Relaxed structures: P31c Si3N4(10-10) on R-3 MgTiO3(01-12)

2 cells of Si3N4(10-10) on 3 of MgTiO3(01-12), with [0001] along [01-1-1]; the film is strained by −2.3% and −3.0% in the plane and +1.7% along its normal. The learned potential PET-MAD placed the film on the substrate, for up to three pairs of terminations. DFT then relaxed up to 6 Å on each side of the interface, with the rest of the substrate held and the rest of the film rigid, and the same atoms of each slab alone.

The interface (30 Mg, 96 N, 90 O, 72 Si and 30 Ti atoms), relaxed in r2SCAN+rVV10:
318
Lattice="0 5.4458 0 -15.1338 0 0 0 0 51.2" pbc="T T F"
O -10.795 3.89 6.522
O -5.751 3.89 6.522
O -0.706 3.89 6.522
O -11.695 1.094 6.647
O -6.65 1.094 6.647
O -1.605 1.094 6.647
Ti -10.278 0.079 7.047
Ti -5.234 0.079 7.047
Ti -0.189 0.079 7.047
Mg -12.48 2.95 6.952
Mg -7.435 2.95 6.952
Mg -2.391 2.95 6.952
O -14.071 1.642 7.517
O -9.027 1.642 7.517
O -3.982 1.642 7.517
O -13.549 4.521 7.669
O -8.505 4.521 7.669
O -3.46 4.521 7.669
Ti -12.718 0.558 8.4
Ti -7.674 0.558 8.4
Ti -2.629 0.558 8.4
Mg -15.068 3.153 8.412
Mg -10.023 3.153 8.412
Mg -4.978 3.153 8.412
O -10.93 5.251 8.769
O -5.886 5.251 8.769
O -0.841 5.251 8.769
O -11.895 2.476 8.892
O -6.851 2.476 8.892
O -1.806 2.476 8.892
O -13.325 0.663 10.155
O -8.28 0.663 10.155
O -3.236 0.663 10.155
O -14.285 3.347 10.292
O -9.241 3.347 10.292
O -4.196 3.347 10.292
Ti -12.599 2.595 10.588
Ti -7.554 2.595 10.588
Ti -2.51 2.595 10.588
Mg -10.093 5.286 10.608
Mg -5.049 5.286 10.608
Mg -0.004 5.286 10.608
O -11.623 3.998 11.328
O -6.578 3.998 11.328
O -1.534 3.998 11.328
O -11.073 1.432 11.414
O -6.029 1.432 11.414
O -0.984 1.432 11.414
Mg -12.611 0.131 12.138
Mg -7.567 0.131 12.138
Mg -2.522 0.131 12.138
Ti -10.089 2.844 12.144
Ti -5.045 2.844 12.144
Ti 0 2.844 12.144
O -13.453 2.078 12.433
O -8.409 2.078 12.433
O -3.364 2.078 12.433
O -14.437 4.775 12.548
O -9.393 4.775 12.548
O -4.348 4.775 12.548
O -10.786 2.989 13.873
O -5.741 2.989 13.873
O -0.697 2.989 13.873
O -11.77 0.241 13.988
O -6.725 0.241 13.988
O -1.68 0.241 13.988
Mg -12.611 2.188 14.283
Mg -7.567 2.188 14.283
Mg -2.522 2.188 14.283
Ti -10.089 4.92 14.277
Ti -5.045 4.92 14.277
Ti 0 4.92 14.277
O -14.15 0.886 15.008
O -9.105 0.886 15.008
O -4.061 0.886 15.008
O -13.595 3.769 15.105
O -8.551 3.769 15.105
O -3.506 3.769 15.105
Mg -10.089 2.467 15.83
Mg -5.045 2.467 15.83
Mg 0 2.467 15.83
Ti -12.611 5.181 15.836
Ti -7.567 5.181 15.836
Ti -2.522 5.181 15.836
O -10.931 4.414 16.125
O -5.886 4.414 16.125
O -0.842 4.414 16.125
O -11.915 1.666 16.24
O -6.87 1.666 16.24
O -1.826 1.666 16.24
O -13.308 5.325 17.565
O -8.263 5.325 17.565
O -3.219 5.325 17.565
O -14.292 2.578 17.68
O -9.247 2.578 17.68
O -4.203 2.578 17.68
Ti -12.611 1.811 17.969
Ti -7.567 1.811 17.969
Ti -2.522 1.811 17.969
Mg -10.089 4.525 17.974
Mg -5.045 4.525 17.974
Mg 0 4.525 17.974
O -0.987 0.649 18.747
O -11.607 3.223 18.721
O -6.6 3.221 18.693
O -1.541 3.204 18.66
O -11.058 0.66 18.834
O -6.04 0.655 18.785
Mg -2.537 4.793 19.437
Ti -15.121 2.031 19.5
Ti -5.046 2.057 19.525
Mg -12.648 4.791 19.509
Mg -7.534 4.827 19.542
Ti -10.111 2.082 19.582
O -13.426 1.285 19.813
O -8.425 1.32 19.849
O -3.385 1.3 19.83
O -14.456 3.931 19.909
O -4.343 3.997 19.92
O -9.325 4.012 20.13
O -0.739 2.114 21.171
O -5.806 2.181 21.206
O -1.774 4.83 21.238
O -10.764 2.292 21.3
O -11.767 4.917 21.38
O -6.662 4.904 21.398
Ti -0.253 4.005 21.582
Mg -12.559 1.5 21.665
Mg -7.718 1.534 21.708
Ti -4.778 4.133 21.709
Mg -2.462 1.263 21.755
Ti -9.979 4.099 21.855
O -14.35 0.005 22.273
O -13.65 2.936 22.446
O -8.966 0.05 22.496
O -4.029 0.103 22.516
O -3.453 2.966 22.526
Ti -12.827 4.471 22.815
O -8.533 3.021 22.916
Mg -4.95 1.765 22.964
Ti -7.289 4.511 23.072
Mg -0.073 1.55 23.426
O -0.843 3.417 23.387
O -5.828 3.561 23.365
O -1.753 0.552 23.64
O -12.624 0.845 23.68
O -6.496 0.795 23.732
O -11.202 3.989 23.748
Ti -2.352 4.316 23.669
Mg -8.833 2.623 24.902
Si -12.924 1.163 25.218
Si -6.048 0.956 25.288
Si -11.513 3.897 25.382
N -12.843 2.844 25.54
N -2.709 3.637 25.538
N -5.372 2.463 25.745
N -14.622 1.226 25.824
N -4.978 5.289 25.933
Si -4.287 3.707 26.048
N -7.612 4.116 25.973
N -7.568 1.349 26.086
N -10.21 3.237 26.118
N -12.119 5.386 26.062
N -0.239 3.991 26.289
Si -14.249 2.801 26.53
Si -6.817 2.825 26.665
Si -0.02 0.07 27.004
Si -1.842 3.835 27.059
Si -7.787 5.397 27.073
Si -4.881 0.035 27.671
N -1.598 0.011 27.715
Si -9.987 3.745 27.693
N -4.058 3.965 27.832
Si -12.325 5.429 27.777
N -9.232 5.288 27.931
N -13.957 2.739 28.247
N -13.961 0.033 28.261
N -6.484 0.037 28.263
N -4.018 1.315 28.301
N -6.419 2.776 28.327
N -11.556 1.361 28.358
N -1.583 2.648 28.363
N -11.526 4.074 28.379
N -9.139 2.562 28.593
Si -2.368 1.137 28.75
Si -4.776 2.751 28.826
Si -9.956 1.074 28.87
Si -12.386 2.733 28.907
Si -0.151 2.777 29.333
Si -7.692 2.755 29.449
Si -14.284 0.035 29.949
Si -6.719 0.034 29.965
N -0.057 1.407 30.374
N -7.634 4.121 30.445
N -0.074 4.106 30.414
N -10.164 0.775 30.547
N -2.593 0.835 30.475
N -7.569 1.402 30.467
N -12.326 2.637 30.617
N -4.687 2.687 30.555
N -12.842 5.358 30.895
N -5.275 5.358 30.895
Si -11.711 1.152 31.192
Si -4.144 1.152 31.192
Si -8.852 1.148 31.568
Si -1.285 1.148 31.568
Si -12.636 3.871 31.741
Si -5.069 3.871 31.741
Si -7.928 3.874 32.116
Si -0.361 3.874 32.116
N -9.06 2.636 32.413
N -1.494 2.636 32.413
N -8.52 5.377 32.729
N -0.953 5.377 32.729
N -13.954 3.516 32.783
N -6.387 3.516 32.783
N -11.399 1.385 32.883
N -3.832 1.385 32.883
N -11.386 4.119 32.906
N -3.819 4.119 32.906
Si -10.487 2.757 33.359
Si -2.92 2.757 33.359
Si -11.487 0.044 33.927
Si -3.92 0.044 33.927
Si -8.602 0.043 34.452
Si -1.035 0.043 34.452
Si -13.759 3.838 34.469
Si -6.192 3.838 34.469
N -12.972 5.343 34.757
N -5.405 5.343 34.757
N -7.791 4.099 35.029
N -0.224 4.099 35.029
N -10.203 0.044 35.068
N -2.636 0.044 35.068
N -7.792 1.376 35.103
N -0.225 1.376 35.103
N -10.204 2.768 35.065
N -2.637 2.768 35.065
N -12.972 2.621 35.377
N -5.405 2.621 35.377
Si -13.759 1.116 35.663
Si -6.192 1.116 35.663
Si -8.603 2.767 35.679
Si -1.036 2.767 35.679
Si -11.486 2.769 36.206
Si -3.92 2.769 36.206
Si -10.486 0.035 36.772
Si -2.919 0.035 36.772
N -11.385 1.398 37.226
N -3.818 1.398 37.226
N -11.4 4.11 37.249
N -3.833 4.11 37.249
N -13.954 0.794 37.348
N -6.387 0.794 37.348
N -8.521 2.653 37.403
N -0.954 2.653 37.403
N -9.059 5.358 37.718
N -1.492 5.358 37.718
Si -7.927 1.152 38.015
Si -0.36 1.152 38.015
Si -12.635 1.148 38.391
Si -5.069 1.148 38.391
Si -8.853 3.871 38.564
Si -1.286 3.871 38.564
Si -11.711 3.874 38.939
Si -4.144 3.874 38.939
N -12.844 2.636 39.236
N -5.277 2.636 39.236
N -10.171 3.516 39.606
N -2.604 3.516 39.606
N -12.303 5.377 39.552
N -4.736 5.377 39.552
N -7.646 1.376 39.697
N -0.079 1.376 39.697
N -7.592 4.125 39.678
N -0.025 4.125 39.678
Si -14.296 2.75 40.141
Si -6.729 2.75 40.141
Si -7.72 0.019 40.73
Si -0.153 0.019 40.73
Si -9.967 3.801 41.326
Si -2.4 3.801 41.326
Si -12.387 5.441 41.276
Si -4.82 5.441 41.276
N -9.137 5.285 41.663
N -1.571 5.285 41.663
N -14.028 2.751 41.818
N -6.461 2.751 41.818
N -11.6 4.021 41.789
N -4.034 4.021 41.789
N -13.995 5.425 41.837
N -6.428 5.425 41.837
N -11.679 1.216 42.21
N -4.112 1.216 42.21
N -9.26 2.6 42.288
N -1.693 2.6 42.288
Si -12.429 2.703 42.37
Si -4.862 2.703 42.37
Si -9.417 0.954 43.012
Si -1.85 0.954 43.012
Si -7.729 2.741 42.987
Si -0.162 2.741 42.987
Si -14.412 0.046 43.515
Si -6.845 0.046 43.515
N -7.845 1.284 43.796
N -0.278 1.284 43.796
Si -11.694 0.94 44.043
Si -4.127 0.94 44.043
N -14.892 3.933 44.143
N -7.325 3.933 44.143
N -12.367 2.574 44.172
N -4.801 2.574 44.172
N -10.223 0.412 44.356
N -2.656 0.412 44.356
N -12.996 5.422 44.555
N -5.429 5.422 44.555
Si -13.311 3.792 44.717
Si -5.744 3.792 44.717

The strained slab of P31c Si3N4(10-10) alone (96 N and 72 Si atoms), relaxed in r2SCAN+rVV10:
168
Lattice="0 5.4458 0 -15.1338 0 0 0 0 33.6" pbc="T T F"
Si -13.294 1.093 7.167
Si -5.727 1.093 7.167
N -12.986 2.717 7.295
N -5.419 2.717 7.295
N -10.212 3.166 7.475
N -2.645 3.166 7.474
N -14.879 1.23 7.724
N -7.313 1.23 7.724
N -12.352 5.316 7.665
N -4.785 5.316 7.665
Si -11.687 3.687 7.803
Si -4.12 3.687 7.803
N -7.849 4.029 8.051
N -0.282 4.029 8.05
Si -14.409 2.796 8.337
Si -6.842 2.796 8.337
Si -9.422 3.693 8.839
Si -1.855 3.693 8.839
Si -7.731 0.036 8.87
Si -0.164 0.036 8.87
Si -4.866 -0.001 9.479
Si -12.433 5.445 9.479
N -11.678 3.95 9.624
N -4.111 3.951 9.624
N -9.261 5.332 9.57
N -1.694 5.332 9.569
N -14.03 0.038 10.043
N -6.463 0.038 10.043
N -13.995 2.72 10.018
N -6.428 2.72 10.018
N -11.602 1.31 10.065
N -4.035 1.31 10.065
N -9.132 2.567 10.173
N -1.565 2.567 10.173
Si -9.969 1.092 10.526
Si -2.402 1.092 10.526
Si -12.384 2.732 10.576
Si -4.817 2.732 10.576
Si -7.724 2.754 11.126
Si -0.157 2.754 11.126
Si -14.303 0.036 11.724
Si -6.736 0.036 11.724
N -10.172 0.822 12.24
N -2.605 0.822 12.24
N -7.598 1.413 12.181
N -0.031 1.413 12.181
N -7.651 4.108 12.167
N -0.084 4.108 12.167
N -12.275 2.687 12.3
N -4.708 2.687 12.3
N -12.85 5.366 12.631
N -5.283 5.366 12.631
Si -11.719 1.16 12.929
Si -4.152 1.16 12.929
Si -8.86 1.157 13.305
Si -1.293 1.157 13.305
Si -12.644 3.879 13.477
Si -5.077 3.879 13.477
Si -7.936 3.883 13.853
Si -0.369 3.883 13.853
N -9.068 2.645 14.15
N -1.502 2.645 14.15
N -13.962 3.524 14.52
N -6.395 3.524 14.52
N -8.528 5.385 14.465
N -0.961 5.385 14.465
N -11.407 1.393 14.619
N -3.84 1.393 14.619
N -11.394 4.128 14.643
N -3.827 4.128 14.643
Si -10.495 2.765 15.096
Si -2.928 2.765 15.096
Si -11.495 0.052 15.663
Si -3.928 0.052 15.663
Si -8.61 0.052 16.189
Si -1.043 0.052 16.189
Si -13.767 3.846 16.206
Si -6.2 3.846 16.206
N -12.98 5.352 16.493
N -5.413 5.352 16.493
N -10.211 0.052 16.804
N -2.644 0.052 16.804
N -7.8 1.384 16.84
N -0.233 1.384 16.84
N -10.212 2.776 16.801
N -2.645 2.776 16.801
N -7.799 4.107 16.765
N -0.232 4.107 16.765
N -12.98 2.629 17.113
N -5.413 2.629 17.113
Si -13.767 1.124 17.399
Si -6.2 1.124 17.399
Si -8.611 2.775 17.416
Si -1.044 2.775 17.416
Si -11.495 2.777 17.942
Si -3.928 2.777 17.942
Si -10.494 0.043 18.509
Si -2.927 0.043 18.509
N -11.393 1.406 18.963
N -3.826 1.406 18.963
N -11.408 4.118 18.985
N -3.841 4.118 18.985
N -13.962 0.802 19.085
N -6.395 0.802 19.085
N -8.529 2.661 19.139
N -0.962 2.661 19.139
N -9.067 5.366 19.454
N -1.5 5.366 19.454
Si -7.935 1.16 19.751
Si -0.368 1.16 19.751
Si -12.643 1.157 20.127
Si -5.077 1.157 20.127
Si -8.861 3.879 20.3
Si -1.294 3.879 20.3
Si -11.719 3.883 20.675
Si -4.152 3.883 20.675
N -12.852 2.645 20.972
N -5.285 2.645 20.972
N -10.179 3.524 21.342
N -2.612 3.524 21.342
N -12.311 5.385 21.288
N -4.744 5.385 21.288
N -7.654 1.385 21.434
N -0.087 1.385 21.434
N -7.6 4.133 21.414
N -0.033 4.133 21.414
Si -14.304 2.758 21.877
Si -6.737 2.758 21.877
Si -7.728 0.027 22.466
Si -0.161 0.027 22.466
Si -12.395 0.003 23.012
Si -4.828 0.003 23.012
Si -9.975 3.809 23.062
Si -2.408 3.809 23.062
N -9.145 5.293 23.4
N -1.579 5.293 23.4
N -11.608 4.029 23.526
N -4.042 4.029 23.526
N -14.036 2.759 23.555
N -6.469 2.759 23.555
N -14.003 5.433 23.574
N -6.436 5.433 23.574
N -11.687 1.224 23.947
N -4.12 1.224 23.947
N -9.268 2.608 24.024
N -1.702 2.608 24.024
Si -12.437 2.711 24.106
Si -4.87 2.711 24.106
Si -9.425 0.962 24.748
Si -1.858 0.962 24.748
Si -7.737 2.749 24.724
Si -0.17 2.749 24.724
Si -14.42 0.054 25.251
Si -6.853 0.054 25.251
N -7.853 1.292 25.532
N -0.286 1.292 25.532
Si -11.702 0.949 25.78
Si -4.135 0.949 25.78
N -12.375 2.582 25.908
N -4.809 2.582 25.908
N -14.9 3.941 25.879
N -7.333 3.941 25.879
N -10.231 0.42 26.092
N -2.664 0.42 26.092
N -13.004 5.43 26.291
N -5.437 5.43 26.291
Si -13.319 3.8 26.453
Si -5.752 3.8 26.453

The interface (30 Mg, 96 N, 90 O, 72 Si and 30 Ti atoms), relaxed in r2SCAN+rVV10:
318
Lattice="0 5.4458 0 -15.1338 0 0 0 0 53.76" pbc="T T F"
O -10.795 3.89 7.274
O -5.751 3.89 7.274
O -0.706 3.89 7.274
O -11.695 1.094 7.399
O -6.65 1.094 7.399
O -1.605 1.094 7.399
Mg -12.48 2.95 7.704
Mg -7.435 2.95 7.704
Mg -2.391 2.95 7.704
Ti -10.278 0.079 7.799
Ti -5.234 0.079 7.799
Ti -0.189 0.079 7.799
O -14.071 1.642 8.269
O -9.027 1.642 8.269
O -3.982 1.642 8.269
O -13.549 4.521 8.421
O -8.505 4.521 8.421
O -3.46 4.521 8.421
Ti -12.718 0.558 9.152
Ti -7.674 0.558 9.152
Ti -2.629 0.558 9.152
Mg -15.068 3.153 9.164
Mg -10.023 3.153 9.164
Mg -4.978 3.153 9.164
O -10.93 5.251 9.521
O -5.886 5.251 9.521
O -0.841 5.251 9.521
O -11.895 2.476 9.644
O -6.851 2.476 9.644
O -1.806 2.476 9.644
O -13.325 0.663 10.907
O -8.28 0.663 10.907
O -3.236 0.663 10.907
O -14.285 3.347 11.044
O -9.241 3.347 11.044
O -4.196 3.347 11.044
Ti -12.599 2.595 11.34
Ti -7.554 2.595 11.34
Ti -2.51 2.595 11.34
Mg -10.093 5.286 11.36
Mg -5.049 5.286 11.36
Mg -0.004 5.286 11.36
O -11.623 3.998 12.08
O -6.578 3.998 12.08
O -1.534 3.998 12.08
O -11.073 1.432 12.166
O -6.029 1.432 12.166
O -0.984 1.432 12.166
Mg -12.611 0.131 12.89
Mg -7.567 0.131 12.89
Mg -2.522 0.131 12.89
Ti -10.089 2.844 12.896
Ti -5.045 2.844 12.896
Ti 0 2.844 12.896
O -13.453 2.078 13.185
O -8.409 2.078 13.185
O -3.364 2.078 13.185
O -14.437 4.775 13.3
O -9.393 4.775 13.3
O -4.348 4.775 13.3
O -10.786 2.989 14.625
O -5.741 2.989 14.625
O -0.697 2.989 14.625
O -11.77 0.241 14.74
O -6.725 0.241 14.74
O -1.68 0.241 14.74
Mg -12.611 2.188 15.035
Mg -7.567 2.188 15.035
Mg -2.522 2.188 15.035
Ti -10.089 4.92 15.029
Ti -5.045 4.92 15.029
Ti 0 4.92 15.029
O -14.15 0.886 15.76
O -9.105 0.886 15.76
O -4.061 0.886 15.76
O -13.595 3.769 15.857
O -8.551 3.769 15.857
O -3.506 3.769 15.857
Mg -10.089 2.467 16.582
Mg -5.045 2.467 16.582
Mg 0 2.467 16.582
Ti -12.611 5.181 16.588
Ti -7.567 5.181 16.588
Ti -2.522 5.181 16.588
O -10.931 4.414 16.877
O -5.886 4.414 16.877
O -0.842 4.414 16.877
O -11.915 1.666 16.992
O -6.87 1.666 16.992
O -1.826 1.666 16.992
O -13.308 5.325 18.317
O -8.263 5.325 18.317
O -3.219 5.325 18.317
O -14.292 2.578 18.432
O -9.247 2.578 18.432
O -4.203 2.578 18.432
Ti -12.611 1.811 18.721
Ti -7.567 1.811 18.721
Ti -2.522 1.811 18.721
Mg -10.089 4.525 18.726
Mg -5.045 4.525 18.726
Mg 0 4.525 18.726
O -11.635 3.225 19.428
O -1.539 3.223 19.441
O -11.081 0.651 19.546
O -0.984 0.659 19.538
O -6.581 3.204 19.468
O -6.041 0.621 19.574
Mg -2.516 4.828 20.246
Ti -5.06 2.026 20.283
Ti -10.082 2.062 20.268
Ti -0.02 2.071 20.276
Mg -12.608 4.803 20.277
Mg -7.548 4.805 20.374
O -13.487 1.29 20.553
O -8.387 1.313 20.616
O -3.359 1.309 20.567
O -14.433 3.98 20.717
O -9.376 3.997 20.735
O -4.31 3.997 20.688
O -10.851 2.262 21.875
O -5.702 2.173 21.986
O -0.761 2.205 21.982
O -1.727 4.927 22.106
O -11.819 5.033 22.2
Mg -12.609 1.462 22.321
O -6.711 4.569 22.307
Ti -4.915 4.04 22.395
Ti -0.118 4.149 22.403
Mg -2.64 1.429 22.49
Mg -7.65 1.732 22.471
Ti -10.083 4.086 22.478
O -9.133 0.122 23.225
O -4.072 0.063 23.154
O -14.173 0.114 23.27
O -13.659 2.889 23.285
O -3.644 2.972 23.423
O -8.674 3.086 23.488
Ti -12.709 4.321 23.81
Mg -0.144 1.698 24.03
O -11.153 3.49 23.977
Ti -7.659 4.793 24.025
O -6.878 0.905 24.118
O -0.871 3.59 24.092
Ti -2.461 4.485 24.081
Mg -5.036 1.547 24.345
O -1.883 0.746 24.473
Mg -9.942 2.306 24.866
O -6.002 3.2 25.135
O -11.037 0.876 25.422
N -12.762 4.46 25.849
N -4.75 0.064 25.906
N -2.479 3.847 26.093
N -14.856 2.361 26.336
N -10.011 3.808 26.299
Si -5.852 4.274 26.315
N -7.446 4.974 26.341
Si -11.139 5.059 26.387
Si -13.494 3.325 26.739
Si -3.372 5.128 26.664
Si -1.132 3.469 27.017
Si -8.636 3.884 27.188
Si -7.603 0.754 27.713
Si -0.099 1.115 27.667
N -0.837 5.001 27.895
N -8.387 2.316 27.979
N -11.227 0.079 28.128
N -5.564 3.824 28.109
N -1.247 2.264 28.226
N -3.412 0.176 28.264
N -13.281 3.658 28.367
N -6.117 1.081 28.505
N -8.543 5.022 28.472
N -13.843 1.023 28.652
Si -12.698 5.211 28.894
Si -5.014 5.29 28.86
Si -2.08 5.239 29.242
Si -5.994 2.601 29.306
Si -9.956 5.272 29.306
Si -13.607 2.479 29.539
Si -8.864 2.535 29.73
Si -1.365 2.529 29.891
N -10.056 3.733 30.094
N -2.413 3.817 30.154
N -1.852 0.991 30.443
N -9.589 1.089 30.419
N -7.321 2.85 30.431
N -4.758 2.323 30.549
N -14.94 2.901 30.495
N -12.36 2.251 30.646
N -12.357 4.992 30.58
N -4.788 5.051 30.557
Si -3.885 3.687 31.05
Si -11.441 3.606 31.06
Si -12.445 0.876 31.642
Si -4.883 0.955 31.594
Si -9.563 0.918 32.144
Si -1.996 0.918 32.144
Si -14.72 2.57 32.161
Si -7.153 2.57 32.161
N -13.933 1.064 32.449
N -6.367 1.064 32.449
N -8.752 2.308 32.721
N -1.185 2.308 32.721
N -11.164 0.918 32.76
N -3.597 0.918 32.76
N -11.165 3.64 32.757
N -3.598 3.64 32.757
N -8.753 5.032 32.796
N -1.186 5.032 32.796
N -13.933 3.787 33.069
N -6.366 3.787 33.069
Si -9.564 3.64 33.371
Si -1.997 3.64 33.371
Si -14.72 5.292 33.355
Si -7.153 5.292 33.355
Si -12.447 3.639 33.898
Si -4.881 3.639 33.898
Si -11.447 0.927 34.464
Si -3.88 0.927 34.464
N -12.361 2.297 34.941
N -4.794 2.297 34.941
N -12.346 5.01 34.918
N -4.779 5.01 34.918
N -14.915 0.168 35.041
N -7.348 0.168 35.041
N -9.482 3.754 35.095
N -1.915 3.754 35.095
N -10.02 1.049 35.41
N -2.453 1.049 35.41
Si -8.888 5.256 35.707
Si -1.321 5.256 35.707
Si -13.597 5.259 36.083
Si -6.03 5.259 36.083
Si -9.814 2.536 36.256
Si -2.247 2.536 36.256
Si -12.672 2.533 36.631
Si -5.105 2.533 36.631
N -13.805 3.771 36.928
N -6.238 3.771 36.928
N -13.264 1.031 37.244
N -5.697 1.031 37.244
N -11.132 2.892 37.298
N -3.565 2.892 37.298
N -8.563 2.288 37.421
N -0.996 2.288 37.421
N -8.576 5.023 37.397
N -1.01 5.023 37.397
Si -7.664 3.651 37.874
Si -0.098 3.651 37.874
Si -8.665 0.917 38.441
Si -1.098 0.917 38.441
Si -13.347 0.918 38.967
Si -5.78 0.918 38.967
Si -10.937 2.57 38.984
Si -3.37 2.57 38.984
N -10.15 1.064 39.272
N -2.583 1.064 39.272
N -12.536 2.308 39.544
N -4.969 2.308 39.544
N -14.948 0.918 39.582
N -7.381 0.918 39.582
N -14.948 3.64 39.579
N -7.381 3.64 39.579
N -12.536 5.032 39.618
N -4.969 5.032 39.618
N -10.149 3.787 39.892
N -2.583 3.787 39.892
Si -13.347 3.64 40.194
Si -5.78 3.64 40.194
Si -10.937 5.292 40.178
Si -3.37 5.292 40.178
Si -8.664 3.639 40.721
Si -1.097 3.639 40.721
Si -7.643 0.978 41.293
Si -0.076 0.978 41.293
N -8.546 5.039 41.698
N -0.979 5.039 41.698
N -11.162 0.165 41.843
N -3.595 0.165 41.843
N -8.58 2.328 41.785
N -1.013 2.328 41.785
N -13.306 3.742 41.931
N -5.739 3.742 41.931
N -13.787 1.137 42.23
N -6.22 1.137 42.23
Si -12.738 5.276 42.468
Si -5.171 5.276 42.468
Si -9.811 5.255 42.818
Si -2.244 5.255 42.818
Si -13.528 2.568 43.224
Si -5.961 2.568 43.224
Si -8.893 2.54 43.475
Si -1.326 2.54 43.475
N -10.013 3.809 43.725
N -2.446 3.809 43.725
N -9.477 0.996 43.978
N -1.91 0.996 43.978
N -12.628 5.026 44.121
N -5.061 5.026 44.121
N -14.93 2.745 44.272
N -7.364 2.745 44.272
N -12.203 2.349 44.442
N -4.636 2.349 44.442
Si -11.446 3.917 44.687
Si -3.88 3.917 44.687
Si -12.485 0.804 45.349
Si -4.918 0.804 45.349
Si -9.753 0.762 45.644
Si -2.186 0.762 45.644
Si -14.967 1.957 45.842
Si -7.4 1.957 45.842
N -11.076 5.225 45.96
N -3.509 5.225 45.96
N -13.733 1.066 46.384
N -6.166 1.066 46.384
N -8.928 1.848 46.511
N -1.361 1.848 46.511

The strained slab of P31c Si3N4(10-10) alone (96 N and 72 Si atoms), relaxed in r2SCAN+rVV10:
168
Lattice="0 5.4458 0 -15.1338 0 0 0 0 34.56" pbc="T T F"
N -12.697 4.563 6.931
N -5.131 4.563 6.931
N -9.937 3.8 7.046
N -2.37 3.8 7.046
N -14.864 2.51 7.49
N -7.297 2.51 7.49
Si -11.179 4.668 7.604
Si -3.612 4.668 7.604
Si -13.54 3.492 7.798
Si -5.973 3.492 7.798
Si -8.703 3.532 8.098
Si -1.136 3.532 8.098
Si -7.663 1.204 8.748
Si -0.096 1.204 8.748
N -8.423 5.083 8.993
N -0.856 5.083 8.993
N -11.147 0.021 9.165
N -3.58 0.021 9.165
N -8.853 2.304 9.324
N -1.287 2.304 9.324
N -13.27 3.735 9.465
N -5.703 3.735 9.465
N -13.791 1.096 9.706
N -6.224 1.096 9.706
Si -12.676 5.272 9.975
Si -5.109 5.272 9.974
Si -9.747 5.299 10.22
Si -2.18 5.299 10.22
Si -13.6 2.542 10.624
Si -6.033 2.542 10.624
Si -8.96 2.557 10.979
Si -1.393 2.557 10.979
N -10.006 3.867 11.214
N -2.439 3.867 11.214
N -9.528 1.021 11.515
N -1.961 1.021 11.515
N -14.951 2.879 11.604
N -7.385 2.879 11.604
N -12.335 2.329 11.748
N -4.768 2.329 11.748
N -12.36 5.07 11.664
N -4.793 5.071 11.663
Si -11.431 3.714 12.155
Si -3.865 3.714 12.155
Si -12.442 0.938 12.737
Si -4.875 0.938 12.737
Si -9.565 0.912 13.255
Si -1.999 0.912 13.255
Si -14.722 2.564 13.272
Si -7.155 2.564 13.272
N -13.936 1.058 13.56
N -6.369 1.058 13.56
N -8.754 2.302 13.832
N -1.188 2.302 13.832
N -11.166 0.912 13.87
N -3.6 0.912 13.87
N -11.167 3.634 13.867
N -3.6 3.634 13.867
N -8.755 5.026 13.906
N -1.188 5.026 13.906
N -13.935 3.78 14.18
N -6.368 3.78 14.18
Si -9.566 3.634 14.482
Si -1.999 3.634 14.482
Si -14.722 5.286 14.466
Si -7.155 5.286 14.466
Si -12.45 3.633 15.009
Si -4.883 3.633 15.009
Si -11.449 0.921 15.575
Si -3.882 0.921 15.575
N -12.348 5.004 16.029
N -4.782 5.004 16.029
N -12.363 2.292 16.051
N -4.796 2.292 16.051
N -14.917 0.162 16.151
N -7.35 0.162 16.151
N -9.484 3.748 16.206
N -1.917 3.748 16.206
N -10.022 1.043 16.52
N -2.455 1.043 16.52
Si -8.89 5.25 16.818
Si -1.323 5.25 16.818
Si -13.599 5.253 17.194
Si -6.032 5.253 17.194
Si -9.816 2.53 17.366
Si -2.249 2.53 17.366
Si -12.674 2.527 17.742
Si -5.107 2.527 17.742
N -13.807 3.765 18.039
N -6.24 3.765 18.039
N -13.266 1.025 18.354
N -5.699 1.025 18.354
N -11.134 2.886 18.409
N -3.567 2.886 18.409
N -8.565 2.282 18.532
N -0.999 2.282 18.532
N -8.579 5.017 18.508
N -1.012 5.017 18.508
Si -7.667 3.645 18.985
Si -0.1 3.645 18.985
Si -8.667 0.911 19.552
Si -1.1 0.911 19.552
Si -13.349 0.912 20.078
Si -5.782 0.912 20.078
Si -10.939 2.564 20.095
Si -3.372 2.564 20.095
N -10.152 1.058 20.382
N -2.585 1.058 20.382
N -14.95 0.912 20.693
N -7.383 0.912 20.693
N -12.538 2.302 20.654
N -4.971 2.302 20.654
N -14.95 3.634 20.69
N -7.383 3.634 20.69
N -12.538 5.026 20.729
N -4.971 5.026 20.729
N -10.152 3.78 21.002
N -2.585 3.78 21.002
Si -13.349 3.634 21.305
Si -5.783 3.634 21.305
Si -10.939 5.286 21.288
Si -3.372 5.286 21.288
Si -8.666 3.633 21.831
Si -1.099 3.633 21.831
Si -7.645 0.972 22.404
Si -0.078 0.972 22.404
N -8.548 5.033 22.809
N -0.981 5.033 22.809
N -8.582 2.322 22.895
N -1.015 2.322 22.895
N -11.164 0.159 22.954
N -3.598 0.159 22.954
N -13.308 3.736 23.042
N -5.741 3.736 23.042
N -13.789 1.131 23.34
N -6.222 1.131 23.34
Si -12.74 5.27 23.578
Si -5.173 5.27 23.578
Si -9.813 5.249 23.929
Si -2.246 5.249 23.929
Si -13.53 2.562 24.335
Si -5.963 2.562 24.335
Si -8.895 2.534 24.585
Si -1.328 2.534 24.585
N -10.015 3.803 24.836
N -2.449 3.803 24.836
N -9.479 0.99 25.089
N -1.912 0.99 25.089
N -12.63 5.02 25.231
N -5.064 5.02 25.231
N -14.932 2.739 25.382
N -7.366 2.739 25.382
N -12.205 2.344 25.553
N -4.638 2.344 25.553
Si -11.448 3.911 25.798
Si -3.882 3.911 25.798
Si -12.487 0.798 26.459
Si -4.92 0.798 26.459
Si -9.755 0.756 26.755
Si -2.188 0.756 26.755
Si -14.969 1.951 26.953
Si -7.402 1.951 26.953
N -11.078 5.219 27.071
N -3.511 5.219 27.071
N -13.735 1.06 27.494
N -6.168 1.06 27.494
N -8.93 1.842 27.621
N -1.363 1.842 27.621
